Relaxed point defects in Bi2Ge3O9 (P63/m)

Each is one defect in a periodic cell, named by the atoms that it adds and removes. Nearby atoms may have rearranged, and its site needn't be the most stable one. Unless it was free, the lattice is the bulk crystal's, which may come from another functional.

Mn in place of one Ge atom (Bi12Ge17MnO54, charge +2, atomic moments summing to 1 μB), loosely relaxed in r2SCAN:
84
Lattice="0 0 9.9035 10.5022 6.0635 0 0 12.1269 0" pbc="T T T"
Bi 3.533 10.033 0.256
Bi 10.477 10.117 0.278
Bi 7.048 16.171 0.302
O 2.564 3.469 1.004
O 6.279 6.542 1.01
O 1.735 8.23 1.006
O 8.77 8.186 0.99
O 6.02 9.524 0.996
O 9.741 12.579 0.995
O 5.23 14.272 1.008
O 9.537 15.584 0.98
O 2.653 12.667 1.102
O 0.473 1.454 2.457
Ge 3.032 4.313 2.471
O 4.712 4.853 2.47
O 8.792 5.612 2.458
O 1.861 5.664 2.465
Ge 5.315 6.543 2.473
Ge 9.129 7.342 2.468
Ge 2.218 7.394 2.472
O 3.985 7.714 2.472
Ge 6.475 10.356 2.473
O 1.166 10.936 2.459
O 8.157 10.9 2.479
O 5.311 11.726 2.478
Mn 1.789 12.527 2.466
Ge 8.794 12.575 2.47
Ge 5.722 13.447 2.473
O 7.481 13.771 2.472
Ge 9.949 16.378 2.47
O 2.633 12.67 3.84
O 2.566 3.478 3.946
O 6.284 6.538 3.932
O 1.736 8.232 3.936
O 6.021 9.513 3.945
O 9.754 12.591 3.935
O 5.231 14.273 3.938
O 8.78 8.172 3.957
O 9.542 15.61 3.976
Bi 7.052 16.17 4.642
Bi 3.538 10.029 4.69
Bi 10.476 10.119 4.665
Bi 3.611 2.224 5.323
Bi 0.019 8.058 5.263
Bi 7.021 8.085 5.255
O 5.217 3.892 5.935
O 0.757 5.615 5.944
O 8.742 9.991 5.947
O 4.227 11.665 5.941
O 0.991 2.642 5.97
O 7.735 5.588 5.974
O 4.5 8.614 5.953
O 1.788 9.954 5.962
O 7.96 14.725 5.95
Ge 0.512 1.781 7.425
O 3.018 4.385 7.416
Ge 4.781 4.732 7.423
Ge 1.694 5.578 7.42
Ge 8.725 5.599 7.425
O 5.17 6.443 7.435
O 2.332 7.256 7.423
O 9.33 7.286 7.413
Ge 4.003 7.803 7.426
O 6.49 10.514 7.427
Ge 1.304 10.8 7.421
Ge 8.256 10.807 7.423
Ge 5.168 11.695 7.424
O 1.659 12.532 7.424
O 8.632 12.535 7.431
O 5.777 13.39 7.416
Ge 7.482 13.907 7.423
O 10.039 16.544 7.42
O 0.991 2.625 8.89
O 5.221 3.887 8.906
O 0.761 5.609 8.897
O 7.748 5.594 8.885
O 4.497 8.621 8.896
O 1.789 9.954 8.88
O 8.752 9.978 8.889
O 4.235 11.673 8.915
O 7.959 14.735 8.889
Bi 3.606 2.215 9.529
Bi 0.018 8.051 9.583
Bi 7.016 8.089 9.592

Zn in place of one Bi atom (Bi11Ge18O54Zn, charge -1), loosely relaxed in r2SCAN:
84
Lattice="0 0 9.9035 10.5022 6.0635 0 0 12.1269 0" pbc="T T T"
Bi 3.475 10.141 0.269
Bi 7.041 16.162 0.293
O 8.956 8.124 0.895
O 1.918 8.155 0.853
O 9.591 15.77 0.926
O 2.416 3.532 0.958
O 6.272 6.546 1.008
O 2.591 12.583 0.964
O 6.092 9.406 1.083
O 5.048 14.385 1.15
O 10.167 12.992 1.538
O 8.217 10.984 2.293
O 5.381 11.731 2.336
O 7.475 13.783 2.302
Ge 2.993 4.263 2.438
O 4.67 4.85 2.409
Ge 5.259 6.547 2.442
Ge 2.115 7.353 2.415
Ge 9.247 7.429 2.477
O 3.905 7.684 2.549
Ge 6.559 10.382 2.459
Ge 1.795 12.565 2.527
Ge 5.714 13.465 2.472
Ge 9.973 16.427 2.508
O 8.853 5.7 2.607
O 1.165 10.884 2.602
Ge 8.814 12.646 2.579
O 1.866 5.628 2.687
O 0.49 1.599 2.776
O 1.54 8.235 3.815
O 8.577 8.377 3.786
O 2.62 3.337 3.876
O 6.194 6.556 3.932
O 2.911 12.54 3.877
O 9.42 15.498 3.895
O 6.042 9.68 3.994
O 5.395 14.154 4.063
O 9.441 12.516 4.219
Bi 3.533 10.018 4.62
Bi 0.062 4.109 4.7
Bi 6.919 4.079 4.672
Bi 6.967 8.113 5.21
Bi 3.561 14.101 5.239
Bi 10.449 14.136 5.262
O 4.445 8.441 5.815
O 5.106 4.059 5.876
O 1.064 2.66 5.972
O 0.898 5.661 5.96
O 7.674 5.653 5.961
O 1.873 9.778 6.022
O 4.206 11.534 5.993
O 8.916 9.93 6.074
O 7.903 14.92 6.117
O 1.689 12.451 7.167
O 10.04 16.521 7.239
O 9.373 7.247 7.324
O 6.531 10.479 7.313
O 8.619 12.546 7.327
O 5.794 13.318 7.316
Ge 0.564 1.704 7.352
Ge 8.722 5.576 7.364
Ge 3.983 7.854 7.41
Ge 1.306 10.74 7.367
Ge 5.191 11.627 7.435
Ge 4.766 4.756 7.454
Ge 1.676 5.626 7.547
Ge 8.29 10.806 7.457
Ge 7.456 13.906 7.472
O 3.01 4.454 7.648
O 5.123 6.484 7.617
O 2.311 7.305 7.623
O 4.469 8.942 8.684
O 5.424 3.819 8.773
O 1.004 2.375 8.903
O 0.603 5.544 8.92
O 7.876 5.549 8.896
O 4.294 11.733 8.938
O 8.632 10.047 9
O 1.674 10.09 8.954
O 7.936 14.558 9.033
Bi 3.372 2.062 9.625
Bi 7.157 8.115 9.626
Zn 10.47 9.885 9.581
Bi 0.037 8.094 9.68

Zn in place of one Bi atom (Bi11Ge18O54Zn, charge +1), loosely relaxed in r2SCAN:
84
Lattice="0 0 9.9035 10.5022 6.0635 0 0 12.1269 0" pbc="T T T"
Bi 3.455 10.138 0.31
Bi 7.022 16.174 0.286
Zn 0.354 2.716 0.595
O 8.887 8.213 0.903
O 1.831 8.299 0.873
O 9.565 15.907 0.893
O 2.306 3.309 1.025
O 6.225 6.602 1.023
O 6.047 9.512 1.005
O 2.687 12.491 1.015
O 5.109 14.373 1.113
O 10.085 13.083 1.445
O 4.561 4.867 2.261
O 8.187 10.988 2.288
O 0.455 1.597 2.376
Ge 2.889 4.28 2.384
O 1.749 5.646 2.428
Ge 5.169 6.547 2.442
Ge 2.046 7.388 2.37
Ge 6.514 10.403 2.446
O 5.351 11.762 2.447
O 7.465 13.811 2.378
Ge 9.151 7.398 2.469
O 3.843 7.701 2.494
Ge 1.82 12.545 2.539
Ge 8.802 12.658 2.534
Ge 5.708 13.495 2.501
Ge 9.942 16.442 2.527
O 8.781 5.69 2.626
O 1.12 10.913 2.708
O 1.563 8.194 3.849
O 2.514 3.491 3.911
O 6.164 6.523 3.891
O 8.663 8.3 3.871
O 6.005 9.531 3.891
O 2.823 12.666 3.949
O 9.389 15.474 3.872
O 5.314 14.286 4.025
O 9.514 12.498 4.144
Bi 10.455 10.226 4.598
Bi 6.89 4.149 4.651
Bi 3.565 9.896 4.725
Bi 3.52 2.144 5.217
Bi 6.949 8.064 5.208
Bi 10.45 14.142 5.255
O 5.017 4.19 5.794
O 4.341 8.209 5.829
O 8.673 10.135 5.836
O 0.835 5.689 5.881
O 7.677 5.766 5.92
O 0.97 2.938 6.145
O 1.871 9.694 6.109
O 4.516 11.194 6.136
O 7.813 15.145 6.235
O 1.592 12.47 6.841
O 8.733 12.788 7.233
Ge 0.547 1.728 7.331
Ge 1.283 10.797 7.337
Ge 8.524 11.048 7.313
O 5.862 13.259 7.317
O 10.006 16.593 7.312
Ge 1.654 5.455 7.411
Ge 8.69 5.655 7.362
O 9.33 7.345 7.352
Ge 4.769 4.721 7.451
Ge 3.901 7.753 7.48
Ge 7.432 14.036 7.514
Ge 5.386 11.549 7.592
O 3.011 4.352 7.689
O 5.08 6.43 7.797
O 2.256 7.112 7.773
O 6.903 10.62 7.954
O 9.826 10.39 8.442
O 5.564 3.678 8.605
O 0.383 5.302 8.73
O 4.464 8.905 8.68
O 1.15 2.034 8.943
O 7.804 5.615 8.879
O 1.684 10.228 8.95
O 4.355 11.747 9.007
O 7.962 14.547 9.119
Bi 6.94 8.074 9.601
Bi 3.5 14.011 9.592
Bi 10.464 14.339 9.648

Zn in place of one Bi atom (Bi11Ge18O54Zn, atomic moments summing to 0.9 μB), loosely relaxed in r2SCAN:
84
Lattice="0 0 9.9035 10.5022 6.0635 0 0 12.1269 0" pbc="T T T"
Zn 0.269 3.498 0.078
Bi 6.996 4.04 0.283
Bi 3.453 10.125 0.302
O 2.276 3.45 0.939
O 1.881 8.214 0.865
O 8.999 8.314 0.856
O 9.569 15.83 0.922
O 6.226 6.619 0.988
O 6.105 9.497 1.014
O 2.704 12.528 1.033
O 5.039 14.414 1.171
O 10.159 13.062 1.532
O 4.58 4.876 2.25
O 8.225 11.011 2.267
O 7.472 13.826 2.328
Ge 2.916 4.259 2.379
Ge 5.195 6.555 2.424
Ge 2.054 7.363 2.413
Ge 9.302 7.496 2.404
Ge 6.56 10.407 2.443
O 5.389 11.756 2.385
O 8.859 5.785 2.506
O 3.847 7.685 2.549
Ge 5.712 13.491 2.484
Ge 9.956 16.491 2.503
O 0.555 1.658 2.616
O 1.78 5.624 2.579
O 1.153 10.905 2.611
Ge 1.832 12.56 2.555
Ge 8.812 12.682 2.563
O 1.511 8.219 3.839
O 8.649 8.365 3.776
O 2.625 3.364 3.854
O 6.184 6.52 3.875
O 6.03 9.587 3.913
O 9.4 15.585 3.903
O 2.877 12.548 3.958
O 5.383 14.179 4.075
O 9.432 12.55 4.211
Bi 6.911 4.09 4.656
Bi 3.543 9.96 4.685
Bi 10.448 10.198 4.662
Bi 6.987 8.084 5.158
Bi 3.562 14.161 5.231
Bi 10.4 14.18 5.273
O 4.403 8.34 5.843
O 8.619 10.091 5.802
O 5.08 4.086 5.851
O 7.677 5.668 5.942
O 0.948 2.769 6.033
O 4.417 11.368 6.035
O 0.702 5.625 6.073
O 1.879 9.714 6.089
O 7.881 14.945 6.116
O 1.628 12.425 6.963
Ge 0.55 1.685 7.339
O 9.34 7.279 7.337
O 8.704 12.639 7.343
O 5.835 13.283 7.344
O 10.004 16.536 7.315
Ge 8.694 5.607 7.374
Ge 1.279 10.744 7.369
Ge 8.422 10.897 7.352
Ge 4.746 4.723 7.453
Ge 3.937 7.794 7.457
Ge 5.283 11.581 7.528
Ge 7.466 13.942 7.482
O 2.985 4.383 7.629
Ge 1.633 5.526 7.555
O 5.087 6.44 7.695
O 2.273 7.2 7.704
O 6.717 10.542 7.799
O 9.384 10.054 8.567
O 5.434 3.759 8.732
O 4.458 8.89 8.716
O 1.113 2.096 8.947
O 7.812 5.591 8.89
O 4.247 11.728 8.94
O 0.643 5.353 9.041
O 1.655 10.135 8.974
O 7.941 14.587 9.053
Bi 7.078 8.099 9.623
Bi 3.397 14.078 9.6
Bi 0 8.206 9.685

Co in place of one Ge atom (Bi12CoGe17O54, charge -1, atomic moments summing to 3.8 μB), loosely relaxed in r2SCAN:
84
Lattice="0 0 9.9035 10.5022 6.0635 0 0 12.1269 0" pbc="T T T"
Bi 0.017 4.005 0.319
Bi 3.437 10.179 0.327
Bi 7.019 16.177 0.304
O 2.707 12.548 0.89
O 2.542 3.469 0.978
O 6.204 6.515 0.989
O 1.738 8.164 0.993
O 8.672 8.23 1.025
O 6.006 9.546 0.99
O 9.742 12.584 1.011
O 5.204 14.27 1.01
O 9.546 15.576 1.019
O 0.475 1.755 2.444
Ge 2.998 4.247 2.478
O 4.678 4.817 2.498
O 1.847 5.628 2.498
O 8.924 5.67 2.456
Ge 5.283 6.505 2.479
Ge 2.2 7.365 2.48
Ge 9.263 7.413 2.473
O 3.964 7.679 2.496
Ge 6.491 10.348 2.466
O 1.277 10.823 2.475
O 8.167 10.91 2.469
O 5.33 11.719 2.48
Co 1.847 12.628 2.476
Ge 8.784 12.593 2.474
Ge 5.69 13.452 2.478
O 7.458 13.764 2.456
Ge 10.09 16.422 2.474
O 6.249 6.516 3.939
O 6.024 9.516 3.929
O 9.536 15.588 3.933
O 2.537 3.43 3.955
O 1.717 8.179 3.951
O 8.73 8.196 3.964
O 9.717 12.588 3.954
O 5.227 14.25 3.966
O 2.697 12.543 4.066
Bi 0.015 4.014 4.635
Bi 7.002 4.049 4.646
Bi 3.438 10.175 4.619
Bi 6.993 8.095 5.233
Bi 10.484 14.154 5.237
Bi 3.487 14.092 5.274
O 5.288 3.964 5.949
O 4.429 8.707 5.947
O 1.744 9.991 5.949
O 8.779 9.989 5.944
O 0.975 2.608 5.969
O 0.771 5.578 5.952
O 7.749 5.604 5.957
O 4.29 11.66 5.956
O 7.97 14.735 5.96
Ge 0.49 1.778 7.428
Ge 4.813 4.771 7.427
Ge 1.712 5.604 7.429
Ge 8.697 5.61 7.424
O 5.144 6.512 7.439
O 2.303 7.297 7.432
O 9.313 7.294 7.405
Ge 3.98 7.887 7.426
O 6.556 10.474 7.441
Ge 1.271 10.804 7.423
Ge 8.324 10.797 7.427
Ge 5.231 11.643 7.427
O 1.645 12.532 7.413
O 8.667 12.535 7.433
O 5.84 13.333 7.43
Ge 7.508 13.907 7.432
O 10.011 16.554 7.414
O 3.05 4.447 7.451
O 0.966 2.567 8.914
O 5.329 3.939 8.876
O 0.76 5.567 8.899
O 7.782 5.611 8.914
O 4.428 8.715 8.901
O 1.736 9.995 8.902
O 8.798 9.964 8.89
O 4.271 11.662 8.885
O 7.981 14.725 8.908
Bi 6.97 8.097 9.615
Bi 3.481 14.101 9.582
Bi 10.496 14.146 9.618

Co in place of one Ge atom (Bi12CoGe17O54, charge +1, atomic moments summing to 3.8 μB), loosely relaxed in r2SCAN:
84
Lattice="0 0 9.9035 10.5022 6.0635 0 0 12.1269 0" pbc="T T T"
Bi 3.511 10.05 0.285
Bi 10.475 10.107 0.282
Bi 7.034 16.171 0.315
O 2.553 3.49 0.996
O 6.255 6.536 1.011
O 1.724 8.216 1.005
O 8.736 8.199 0.994
O 6.019 9.521 1.003
O 9.742 12.581 1.002
O 5.263 14.297 1.01
O 9.519 15.587 0.995
O 2.85 12.666 1.133
O 0.452 1.539 2.466
Ge 3.013 4.313 2.475
O 4.691 4.855 2.481
O 8.823 5.634 2.47
O 1.842 5.663 2.477
Ge 5.3 6.544 2.478
Ge 2.203 7.394 2.476
Ge 9.159 7.37 2.472
O 3.97 7.713 2.472
Ge 6.494 10.345 2.476
O 1.179 10.903 2.471
O 8.178 10.893 2.479
O 5.349 11.726 2.476
Co 1.826 12.587 2.476
Ge 8.797 12.576 2.476
Ge 5.725 13.45 2.474
O 7.487 13.766 2.476
Ge 9.993 16.399 2.474
O 2.839 12.658 3.828
O 2.548 3.479 3.947
O 6.253 6.536 3.946
O 6.019 9.516 3.946
O 9.746 12.584 3.947
O 5.26 14.294 3.94
O 1.729 8.214 3.951
O 8.739 8.195 3.954
O 9.521 15.591 3.956
Bi 7.031 16.171 4.636
Bi 3.512 10.051 4.667
Bi 10.478 10.108 4.666
Bi 3.576 2.139 5.265
Bi 7.003 8.085 5.253
Bi 10.499 14.139 5.256
O 5.229 3.892 5.943
O 4.232 11.657 5.945
O 0.981 2.614 5.959
O 0.75 5.6 5.951
O 7.74 5.591 5.969
O 4.473 8.637 5.96
O 1.769 9.972 5.956
O 8.749 9.984 5.955
O 7.95 14.728 5.956
Ge 0.508 1.778 7.427
O 3.009 4.394 7.432
Ge 4.773 4.722 7.427
Ge 1.689 5.582 7.426
Ge 8.714 5.601 7.427
O 5.147 6.444 7.427
O 2.314 7.265 7.425
O 9.326 7.286 7.421
Ge 3.99 7.814 7.43
O 6.498 10.501 7.424
Ge 1.294 10.798 7.427
Ge 8.265 10.805 7.426
Ge 5.172 11.675 7.427
O 1.655 12.529 7.428
O 8.627 12.535 7.428
O 5.781 13.368 7.43
Ge 7.474 13.906 7.428
O 10.029 16.545 7.429
O 0.979 2.609 8.898
O 5.235 3.889 8.907
O 0.743 5.599 8.896
O 7.744 5.594 8.888
O 4.47 8.627 8.906
O 1.771 9.969 8.896
O 8.747 9.981 8.896
O 4.233 11.653 8.908
O 7.953 14.73 8.897
Bi 3.579 2.144 9.588
Bi 6.998 8.084 9.601
Bi 10.498 14.137 9.598

Co in place of one Ge atom (Bi12CoGe17O54, charge +3, atomic moments summing to 1.8 μB), loosely relaxed in r2SCAN:
84
Lattice="0 0 9.9035 10.5022 6.0635 0 0 12.1269 0" pbc="T T T"
Bi 3.515 10.041 0.265
Bi 10.469 10.118 0.267
Bi 7.039 16.175 0.304
O 2.534 3.471 1.01
O 6.279 6.521 1.015
O 1.728 8.246 1.024
O 8.794 8.204 0.995
O 6.012 9.51 1.01
O 9.746 12.571 1.002
O 5.234 14.29 1.015
O 9.544 15.594 0.996
O 2.685 12.589 1.074
O 0.517 1.493 2.468
Ge 3.013 4.315 2.478
O 4.695 4.844 2.487
O 8.821 5.629 2.458
O 1.847 5.669 2.479
Ge 5.309 6.529 2.479
Ge 2.224 7.394 2.479
Ge 9.189 7.351 2.471
O 3.988 7.708 2.479
Ge 6.471 10.359 2.477
O 1.232 10.917 2.455
O 8.156 10.898 2.483
O 5.314 11.732 2.467
Co 1.829 12.545 2.47
Ge 8.787 12.573 2.475
Ge 5.725 13.45 2.475
O 7.484 13.774 2.477
Ge 10.002 16.417 2.471
O 2.53 3.463 3.939
O 6.29 6.523 3.934
O 1.741 8.244 3.942
O 8.792 8.203 3.945
O 6.004 9.516 3.946
O 2.677 12.583 3.869
O 9.755 12.585 3.943
O 5.227 14.279 3.936
O 9.553 15.617 3.961
Bi 7.034 16.172 4.647
Bi 3.522 10.039 4.693
Bi 10.47 10.12 4.68
Bi 0.011 8.084 5.25
Bi 7.019 8.086 5.242
Bi 3.588 2.196 5.3
O 5.216 3.875 5.945
O 0.98 2.64 5.972
O 0.744 5.631 5.954
O 7.726 5.591 5.974
O 4.502 8.626 5.959
O 1.763 9.944 5.965
O 8.733 9.984 5.952
O 4.206 11.669 5.952
O 7.978 14.722 5.951
Ge 0.496 1.776 7.425
O 3.006 4.394 7.43
Ge 4.771 4.725 7.427
Ge 1.698 5.599 7.426
Ge 8.714 5.602 7.427
O 5.169 6.436 7.433
O 2.332 7.273 7.424
O 9.314 7.29 7.416
Ge 4.011 7.804 7.431
O 6.478 10.509 7.427
Ge 1.281 10.798 7.428
Ge 8.242 10.808 7.426
Ge 5.165 11.696 7.43
O 1.642 12.527 7.432
O 8.635 12.53 7.44
O 5.785 13.385 7.428
Ge 7.488 13.901 7.427
O 10.02 16.538 7.427
O 0.981 2.643 8.877
O 5.218 3.876 8.91
O 0.749 5.629 8.902
O 7.739 5.602 8.891
O 4.502 8.624 8.905
O 1.768 9.938 8.883
O 8.735 9.971 8.892
O 4.214 11.673 8.912
O 7.978 14.74 8.891
Bi 3.592 2.2 9.558
Bi 0.013 8.073 9.604
Bi 7.012 8.083 9.612

Co in place of one Ge atom (Bi12CoGe17O54, charge -3, atomic moments summing to 2 μB), loosely relaxed in r2SCAN:
84
Lattice="0 0 9.9035 10.5022 6.0635 0 0 12.1269 0" pbc="T T T"
Bi 0.007 4.035 0.324
Bi 7.193 4.163 0.37
Bi 3.358 10.254 0.438
O 6.073 9.818 0.792
O 2.457 12.324 0.801
O 2.394 3.536 0.905
O 1.764 8.057 0.947
O 6.152 6.594 0.969
O 9.705 12.636 0.992
O 9.651 15.677 1.063
O 8.472 8.432 1.173
O 4.765 14.246 1.331
O 0.399 1.548 2.288
O 8.653 5.698 2.333
O 7.354 13.767 2.267
Ge 2.967 4.201 2.426
O 4.643 4.813 2.43
Ge 6.582 10.317 2.386
Ge 5.263 6.502 2.477
Ge 2.196 7.366 2.495
Ge 9.152 7.423 2.454
O 3.958 7.684 2.486
O 2.217 10.387 2.499
Co 1.446 12.146 2.469
Ge 8.753 12.68 2.458
Ge 10.154 16.711 2.468
O 1.852 5.622 2.569
O 8.209 10.974 2.576
O 5.378 11.643 2.639
Ge 5.613 13.4 2.583
O 6.111 9.215 3.636
O 2.543 3.321 3.872
O 9.661 12.762 3.944
O 9.617 15.762 3.907
O 6.207 6.413 3.962
O 1.755 8.125 4.005
O 2.665 12.411 4.029
O 8.813 8.107 4.052
O 5.334 14.107 4.163
Bi 3.405 10.277 4.415
Bi 0.033 4.073 4.642
Bi 6.873 4.038 4.678
Bi 6.934 8.045 5.221
Bi 0.001 8.258 5.217
Bi 3.413 13.948 5.261
O 4.587 8.492 5.842
O 5.136 4.027 5.903
O 0.882 5.583 5.942
O 1.745 10.018 5.872
O 8.783 10.117 5.9
O 0.974 2.695 6.011
O 7.953 14.841 6.042
O 7.588 5.571 6.061
O 4.226 11.726 6.057
O 9.282 7.299 7.232
O 10.021 16.58 7.301
Ge 0.442 1.792 7.405
Ge 8.696 5.616 7.406
Ge 4.127 7.849 7.391
O 6.559 10.566 7.405
Ge 1.295 10.811 7.366
Ge 8.324 10.867 7.411
O 1.616 12.557 7.363
Ge 4.85 4.707 7.497
Ge 1.779 5.618 7.453
O 2.425 7.283 7.471
Ge 5.224 11.733 7.481
O 8.686 12.599 7.484
O 5.883 13.408 7.472
Ge 7.539 13.985 7.512
O 5.224 6.427 7.62
O 3.083 4.43 7.668
O 5.626 3.844 8.791
O 4.581 8.771 8.799
O 8.805 9.961 8.83
O 0.725 5.561 8.855
O 1.719 10.009 8.858
O 0.845 2.481 8.958
O 8.025 5.669 9.025
O 4.324 11.793 8.974
O 8.1 14.756 8.994
Bi 0.009 8.143 9.614
Bi 6.869 8.203 9.557
Bi 3.293 13.933 9.659

Co in place of one Ge atom (Bi12CoGe17O54, charge -2, atomic moments summing to 2.9 μB), loosely relaxed in r2SCAN:
84
Lattice="0 0 9.9035 10.5022 6.0635 0 0 12.1269 0" pbc="T T T"
Bi 0.031 3.963 0.338
Bi 7.03 16.183 0.303
Bi 3.364 10.272 0.379
O 2.728 12.504 0.844
O 2.55 3.451 0.965
O 6.181 6.505 0.984
O 1.731 8.13 0.994
O 8.61 8.242 1.033
O 5.998 9.573 0.98
O 9.731 12.583 1.011
O 5.216 14.26 0.996
O 9.555 15.57 1.031
O 0.437 1.926 2.408
O 9 5.689 2.447
Ge 2.989 4.212 2.478
O 4.671 4.791 2.498
O 1.842 5.602 2.501
Ge 5.269 6.481 2.479
Ge 2.193 7.341 2.483
Ge 9.274 7.448 2.468
O 3.955 7.654 2.5
Ge 6.497 10.345 2.462
O 1.345 10.776 2.473
O 8.17 10.912 2.479
O 5.339 11.72 2.493
Ge 8.782 12.597 2.478
Co 1.814 12.73 2.476
Ge 5.683 13.457 2.477
O 7.455 13.767 2.464
Ge 10.161 16.424 2.473
O 6.24 6.499 3.937
O 6.026 9.506 3.913
O 9.549 15.591 3.926
O 2.538 3.405 3.961
O 1.712 8.147 3.957
O 8.71 8.185 3.979
O 9.711 12.59 3.958
O 5.227 14.249 3.969
O 2.701 12.497 4.121
Bi 0.025 3.99 4.625
Bi 7.001 4.046 4.646
Bi 3.372 10.271 4.566
Bi 6.96 8.097 5.235
Bi 10.487 14.16 5.238
Bi 3.477 14.037 5.292
O 5.301 3.987 5.945
O 4.422 8.741 5.942
O 1.733 9.992 5.949
O 8.78 9.99 5.938
O 4.328 11.665 5.945
O 0.971 2.602 5.973
O 0.779 5.567 5.953
O 7.742 5.599 5.958
O 7.967 14.726 5.96
Ge 0.484 1.771 7.427
Ge 4.824 4.792 7.423
Ge 1.718 5.617 7.433
Ge 8.69 5.611 7.422
O 5.148 6.535 7.438
O 2.308 7.31 7.433
O 9.308 7.292 7.39
Ge 3.985 7.927 7.424
Ge 1.259 10.8 7.424
Ge 8.346 10.788 7.432
Ge 5.247 11.62 7.425
O 1.639 12.525 7.402
O 8.679 12.53 7.443
O 5.86 13.312 7.446
Ge 7.518 13.901 7.438
O 9.999 16.551 7.4
O 3.064 4.469 7.459
O 6.577 10.459 7.457
O 0.959 2.534 8.925
O 5.371 3.957 8.858
O 0.766 5.548 8.903
O 7.801 5.615 8.925
O 4.413 8.743 8.909
O 8.812 9.944 8.887
O 1.704 10.006 8.915
O 4.27 11.66 8.867
O 7.992 14.723 8.911
Bi 6.918 8.11 9.608
Bi 3.474 14.045 9.564
Bi 10.497 14.144 9.623

Co in place of one Ge atom (Bi12CoGe17O54, atomic moments summing to 4.8 μB), relaxed in r2SCAN:
84
Lattice="0 0 9.9035 10.5022 6.0635 0 0 12.1269 0" pbc="T T T"
Bi 0.001 4.031 0.302
Bi 3.491 10.113 0.301
Bi 7.015 16.172 0.304
O 2.538 3.493 0.981
O 6.214 6.522 0.993
O 1.741 8.187 0.992
O 8.704 8.215 1.016
O 6.013 9.526 0.998
O 2.781 12.62 1.011
O 9.753 12.582 1.009
O 5.216 14.295 1.018
O 9.528 15.566 1.008
O 7.468 13.762 2.445
O 0.468 1.623 2.457
Ge 3.001 4.277 2.479
O 4.681 4.835 2.503
O 1.844 5.648 2.502
O 8.857 5.649 2.452
Ge 5.288 6.523 2.48
Ge 2.201 7.382 2.479
Ge 9.208 7.385 2.475
O 3.967 7.698 2.502
Ge 6.494 10.348 2.469
O 1.192 10.863 2.473
O 8.174 10.9 2.465
O 5.34 11.721 2.468
Co 1.801 12.566 2.473
Ge 8.788 12.585 2.471
Ge 5.701 13.453 2.476
Ge 10.006 16.397 2.475
O 2.536 3.447 3.949
O 6.26 6.531 3.937
O 1.708 8.213 3.939
O 6.03 9.522 3.941
O 2.786 12.613 3.935
O 8.746 8.189 3.965
O 9.721 12.59 3.953
O 5.253 14.262 3.965
O 9.516 15.59 3.953
Bi 0.003 4.039 4.649
Bi 6.998 4.044 4.649
Bi 3.497 10.105 4.647
Bi 7.005 8.087 5.246
Bi 10.488 14.146 5.248
Bi 3.521 2.033 5.265
O 5.255 3.938 5.944
O 0.77 5.6 5.947
O 4.457 8.66 5.948
O 8.77 9.993 5.947
O 0.977 2.623 5.969
O 7.736 5.6 5.967
O 1.772 9.984 5.954
O 4.269 11.653 5.954
O 7.962 14.734 5.96
Ge 0.496 1.781 7.427
Ge 4.798 4.748 7.429
Ge 1.706 5.6 7.427
Ge 8.706 5.606 7.424
O 5.149 6.482 7.445
O 2.309 7.29 7.437
O 9.318 7.292 7.404
Ge 3.987 7.849 7.428
O 6.533 10.485 7.437
Ge 1.288 10.807 7.422
Ge 8.299 10.802 7.427
Ge 5.212 11.66 7.429
O 1.652 12.537 7.407
O 8.654 12.536 7.433
O 5.819 13.349 7.43
Ge 7.497 13.908 7.432
O 10.025 16.555 7.407
O 3.032 4.429 7.455
O 0.968 2.58 8.913
O 5.296 3.914 8.885
O 0.746 5.586 8.891
O 7.778 5.606 8.909
O 4.456 8.683 8.895
O 1.756 9.998 8.903
O 8.78 9.97 8.891
O 4.256 11.66 8.895
O 7.974 14.728 8.904
Bi 3.51 2.048 9.59
Bi 0 8.074 9.605
Bi 6.988 8.083 9.607

Co in place of one Ge atom (Bi12CoGe17O54, charge +2, atomic moments summing to 2.8 μB), loosely relaxed in r2SCAN:
84
Lattice="0 0 9.9035 10.5022 6.0635 0 0 12.1269 0" pbc="T T T"
Bi 7.062 4.087 0.295
Bi 3.479 10.061 0.294
Bi 10.373 10.145 0.294
O 5.507 14.042 0.892
O 9.593 15.765 0.937
O 8.694 8.282 1.008
O 5.982 9.65 0.972
O 2.913 12.398 0.974
O 9.569 12.616 0.953
O 6.361 6.547 1.072
O 1.6 8.272 1.137
O 2.684 2.673 1.586
O 1.912 5.483 2.12
O 4.671 4.744 2.211
Co 1.905 13.023 2.236
O 3.954 7.597 2.291
Ge 5.269 6.43 2.438
Ge 2.203 7.234 2.423
O 1.222 11.312 2.368
Ge 10.116 16.586 2.42
O 0.402 1.799 2.472
O 8.817 5.697 2.501
Ge 9.157 7.428 2.477
Ge 6.455 10.356 2.519
Ge 8.778 12.58 2.523
Ge 5.732 13.457 2.542
Ge 3.042 4.142 2.558
O 8.139 10.901 2.562
O 5.332 11.743 2.716
O 7.483 13.767 2.779
O 2.752 13.013 3.653
O 5.059 14.489 3.793
O 9.74 15.623 3.844
O 5.928 9.378 3.88
O 9.918 12.557 3.85
O 6.084 6.392 3.998
O 1.907 7.961 4.007
O 8.649 8.202 3.959
O 2.608 3.851 4.233
Bi 3.522 10.022 4.643
Bi 7.071 16.183 4.644
Bi 10.459 10.073 4.714
Bi 6.937 7.999 5.24
Bi 0.094 8.079 5.188
Bi 3.561 2.323 5.374
O 7.82 5.624 5.928
O 1.728 10.017 5.889
O 8.686 9.955 5.938
O 4.201 11.68 5.891
O 7.996 14.713 5.926
O 1.01 2.58 6.009
O 5.308 3.862 6.006
O 4.465 8.704 6.016
O 0.607 5.55 6.075
O 3.029 4.397 7.345
Ge 5.172 11.687 7.35
Ge 8.74 5.633 7.431
O 5.152 6.455 7.384
O 2.309 7.247 7.357
Ge 3.975 7.808 7.444
O 6.468 10.495 7.393
Ge 1.3 10.793 7.41
Ge 8.232 10.809 7.394
O 5.788 13.382 7.414
Ge 7.494 13.922 7.41
Ge 0.547 1.782 7.51
Ge 4.792 4.731 7.462
Ge 1.681 5.566 7.452
O 9.361 7.306 7.492
O 8.609 12.529 7.46
O 10.038 16.561 7.488
O 1.682 12.518 7.556
O 7.685 5.631 8.836
O 1.845 9.864 8.803
O 4.475 8.582 8.945
O 8.707 9.986 8.875
O 4.258 11.675 8.87
O 7.984 14.783 8.859
O 0.99 2.673 8.959
O 5.234 3.919 8.957
O 0.823 5.622 8.982
Bi 6.952 8.129 9.626
Bi 3.76 13.968 9.594
Bi 10.454 14.182 9.624
